Relaxed surfaces of PbCa3S4 (R-3m)

Miller indices refer to the conventional cell with roughly a = 4.1 Å, c = 39.6 Å. A slab's termination, or an adsorbate's site, needn't be the most stable one. Unless it was free, the lattice is the bulk crystal's, which may come from another functional.

A (0001) slab (6 Ca, 2 Pb and 8 S atoms), relaxed in r2SCAN+rVV10:
16
Lattice="4.045 0 0 0 7.0061 0 0 0 28.3651" pbc="T T F"
Pb 0 6.812 7.89
S 2.023 1.068 9.264
S 0 4.722 9.38
Ca 0 2.368 10.888
Ca 2.023 5.808 10.955
S 2.023 3.479 12.548
S 0 0.024 12.558
Ca 2.023 1.168 14.183
Ca 0 4.671 14.183
S 0 2.312 15.808
S 2.023 5.863 15.817
Ca 2.023 3.534 17.41
Ca 0 6.974 17.478
S 0 4.62 18.985
S 2.023 1.267 19.101
Pb 0 2.53 20.476

A (01-18) slab (12 Ca, 4 Pb and 16 S atoms), relaxed in r2SCAN+rVV10:
32
Lattice="4.045 0 0 0 16.2898 0 0 0 23.8252" pbc="T T F"
S 0 4.045 7.534
S 0 0.072 7.628
Ca 2.023 2.065 7.65
Pb 2.023 6.344 7.591
S 0 8.475 7.622
Ca 2.023 10.44 7.729
S 0 12.413 7.651
Ca 2.023 14.397 7.751
Pb 0 4.146 10.331
S 2.023 2.041 10.399
S 2.023 6.41 10.37
Ca 0 8.394 10.423
Ca 0 0.093 10.492
S 2.023 10.396 10.502
Ca 0 12.391 10.495
S 2.023 14.396 10.548
Ca 2.023 6.371 13.333
S 0 8.358 13.277
Ca 2.023 10.362 13.331
S 0 12.358 13.323
S 0 4.423 13.426
Ca 2.023 14.36 13.403
S 0 0.054 13.455
Pb 2.023 2.318 13.494
Ca 0 8.357 16.075
Ca 0 12.314 16.096
Pb 0 0.12 16.234
Ca 0 4.399 16.175
S 2.023 6.393 16.197
S 2.023 10.341 16.175
S 2.023 14.279 16.203
S 2.023 2.42 16.291

A (0 1 -1 11) slab (30 Ca, 10 Pb and 40 S atoms), relaxed in r2SCAN+rVV10:
80
Lattice="8.09 0 0 2.0225 18.5223 0 0 0 27.6396" pbc="T T F"
Pb 8.09 0.566 7.573
S 1.933 2.309 7.908
S 6.157 2.31 7.908
Ca 4.045 4.12 8.29
Ca 8.09 4.216 8.35
S 2.045 6.128 8.567
S 6.045 6.128 8.568
Ca 4.046 8.034 8.966
Ca 8.089 8.033 8.956
S 2.021 9.989 9.139
S 6.069 9.999 9.131
Ca 4.037 11.93 9.441
Ca 8.098 11.931 9.442
S 2.022 13.888 9.598
S 6.067 13.922 9.612
Pb 4.111 16.105 9.984
Pb 8.026 16.102 9.987
S 2.023 18.279 10.277
S 6.067 18.172 10.387
Ca 2.056 1.672 10.631
Ca 6.034 1.672 10.63
S 4.045 3.654 11.026
S 8.09 3.658 11.07
Ca 2.021 5.618 11.368
Ca 6.069 5.618 11.369
S 4.045 7.6 11.741
S 8.09 7.605 11.718
Ca 2.025 9.563 11.966
Ca 6.065 9.561 11.962
S 4.051 11.509 12.16
S 8.084 11.506 12.166
Pb 2.027 13.608 12.385
Pb 6.063 13.589 12.432
S 4.031 15.82 12.744
S 8.104 15.821 12.744
Ca 2.022 17.803 13.107
Ca 6.068 17.783 13.118
S 2.017 1.215 13.466
S 6.073 1.216 13.466
Ca 4.045 3.185 13.818
Ca 8.09 3.191 13.822
S 2.028 5.161 14.174
S 6.062 5.16 14.174
Ca 4.046 7.096 14.533
Ca 8.089 7.115 14.522
S 2.036 9.078 14.896
S 6.053 9.077 14.895
Pb 8.095 11.309 15.208
Pb 4.041 11.291 15.254
S 2.016 13.389 15.48
S 6.074 13.392 15.474
Ca 4.042 15.335 15.673
Ca 8.093 15.337 15.678
S 2.023 17.298 15.899
S 6.067 17.293 15.922
Ca 2.024 0.758 16.272
Ca 6.066 0.758 16.271
S 4.045 2.718 16.569
S 8.09 2.722 16.613
Ca 1.989 4.704 17.009
Ca 6.101 4.704 17.009
S 8.091 6.726 17.253
S 4.045 6.619 17.362
Pb 1.956 8.793 17.655
Pb 6.131 8.796 17.653
S 4.046 11.01 18.042
S 8.09 10.976 18.028
Ca 2.031 12.968 18.199
Ca 6.06 12.968 18.197
S 4.047 14.91 18.501
S 8.088 14.899 18.509
Ca 2.022 16.864 18.673
Ca 6.068 16.865 18.684
S 2 0.248 19.072
S 6.09 0.248 19.071
Ca 4.045 2.16 19.29
Ca 8.09 2.256 19.35
S 2.112 4.067 19.732
S 5.978 4.066 19.732
Pb 4.045 5.81 20.066

A (01-15) slab (24 Ca, 8 Pb and 32 S atoms), relaxed in r2SCAN+rVV10:
64
Lattice="8.09 0 0 2.0225 14.5664 0 0 0 27.8575" pbc="T T F"
Pb 2.023 14.059 7.441
S 3.952 12.301 7.836
S 8.184 12.3 7.836
Ca 6.067 10.458 8.341
Ca 2.024 10.393 8.428
S 4.065 8.483 8.724
S 8.071 8.484 8.723
Ca 2.018 6.59 9.237
Ca 6.072 6.59 9.247
S 4.044 4.64 9.529
S 8.091 4.623 9.535
S 8.09 0.751 10.037
Ca 2.051 2.737 9.996
Ca 6.039 2.737 9.994
S 4.044 0.797 10.3
Pb 4.116 13.182 10.57
Pb 8.019 13.181 10.57
S 6.068 11.042 11.021
S 2.022 11.034 11.109
Ca 4.045 9.101 11.522
Ca 8.09 9.101 11.523
S 2.023 7.137 11.959
S 6.066 7.143 11.977
Ca 4.046 5.183 12.336
Ca 8.089 5.185 12.333
S 2.009 3.213 12.731
S 6.081 3.21 12.726
Ca 4.046 1.228 13.092
Ca 8.09 1.224 13.092
S 4.031 13.899 13.553
S 8.104 13.899 13.554
Pb 2.023 11.754 13.9
Pb 6.067 11.763 13.957
S 4.059 9.617 14.304
S 8.076 9.618 14.304
Ca 2.022 7.722 14.765
Ca 6.068 7.726 14.765
S 4.058 5.737 15.127
S 8.076 5.74 15.131
Ca 2.022 3.767 15.522
Ca 6.068 3.765 15.524
S 4.044 1.813 15.898
S 8.091 1.808 15.88
Ca 4.045 14.416 16.335
Ca 8.09 14.415 16.334
S 6.068 12.482 16.749
S 2.022 12.475 16.837
Pb 3.974 10.334 17.288
Pb 8.161 10.335 17.288
S 2.023 8.153 17.558
S 6.067 8.199 17.821
Ca 4.017 6.213 17.861
Ca 8.118 6.214 17.863
S 2.023 4.31 18.329
S 6.067 4.327 18.323
Ca 4.049 2.36 18.62
Ca 8.086 2.36 18.611
S 2.003 0.467 19.133
S 6.087 0.467 19.134
Ca 6.066 13.123 19.429
Ca 2.023 13.058 19.516
S 4.138 11.216 20.021
S 7.996 11.217 20.021
Pb 6.067 9.458 20.416

A (0001) slab (12 Ca, 4 Pb and 16 S atoms), relaxed in r2SCAN+rVV10 with the first 18 atoms held:
32
Lattice="4.045 0 0 0 7.0061 0 0 0 41.7103" pbc="T T F"
Ca 2.023 1.168 14.183
Ca 0 4.671 14.183
S 0 2.335 15.803
S 2.023 5.838 15.803
Ca 0 0 17.424
Ca 2.023 3.503 17.424
S 2.023 1.168 19.016
S 0 4.671 19.016
Pb 0 2.335 20.855
Pb 2.023 5.838 20.855
S 0 0 22.694
S 2.023 3.503 22.694
Ca 2.023 1.168 24.286
Ca 0 4.671 24.286
S 0 2.335 25.908
S 2.023 5.838 25.908
Ca 0 0 27.528
Ca 2.023 3.503 27.528
Pb 0 6.814 7.892
S 2.023 1.068 9.264
S 0 4.723 9.381
Ca 0 2.369 10.888
Ca 2.023 5.807 10.956
S 2.023 3.475 12.546
S 0 0.027 12.561
S 2.023 1.141 29.15
S 0 4.699 29.164
Ca 0 2.367 30.755
Ca 2.023 5.804 30.822
S 2.023 3.451 32.329
S 0 0.1 32.446
Pb 2.023 1.36 33.818

A (01-18) slab (18 Ca, 6 Pb and 24 S atoms), relaxed in r2SCAN+rVV10 with the first 16 atoms held:
48
Lattice="4.045 0 0 0 16.2898 0 0 0 29.5648" pbc="T T F"
S 0 0.052 13.25
Pb 2.023 2.228 13.348
Ca 2.023 10.373 13.348
S 0 12.369 13.32
Ca 2.023 14.367 13.293
S 0 4.404 13.445
Ca 2.023 6.378 13.402
S 0 8.376 13.375
S 2.023 14.333 16.12
Pb 0 0.219 16.217
S 2.023 6.367 16.245
Ca 0 8.364 16.217
S 2.023 10.36 16.19
Ca 0 12.358 16.163
S 2.023 2.395 16.315
Ca 0 4.369 16.272
S 0 0.076 7.563
Ca 2.023 2.078 7.633
S 0 4.054 7.553
Pb 2.023 6.339 7.626
S 0 12.389 7.621
S 0 8.46 7.669
Ca 2.023 10.42 7.741
Ca 2.023 14.38 7.685
Ca 0 0.071 10.415
S 2.023 2.046 10.392
Pb 0 4.175 10.368
S 2.023 6.408 10.42
Ca 0 8.39 10.48
S 2.023 10.383 10.52
Ca 0 12.379 10.474
S 2.023 14.369 10.462
S 0 8.353 19.045
Ca 2.023 2.375 19.149
S 0 4.367 19.103
Ca 2.023 6.357 19.091
Ca 2.023 10.346 19.085
S 0 12.328 19.144
S 0 0.4 19.173
Pb 2.023 14.562 19.197
Ca 0 8.316 21.824
Ca 0 0.368 21.932
Ca 0 4.357 21.88
S 2.023 6.348 21.944
S 2.023 10.277 21.896
Pb 0 12.397 21.938
S 2.023 2.371 22.002
S 2.023 14.683 22.011
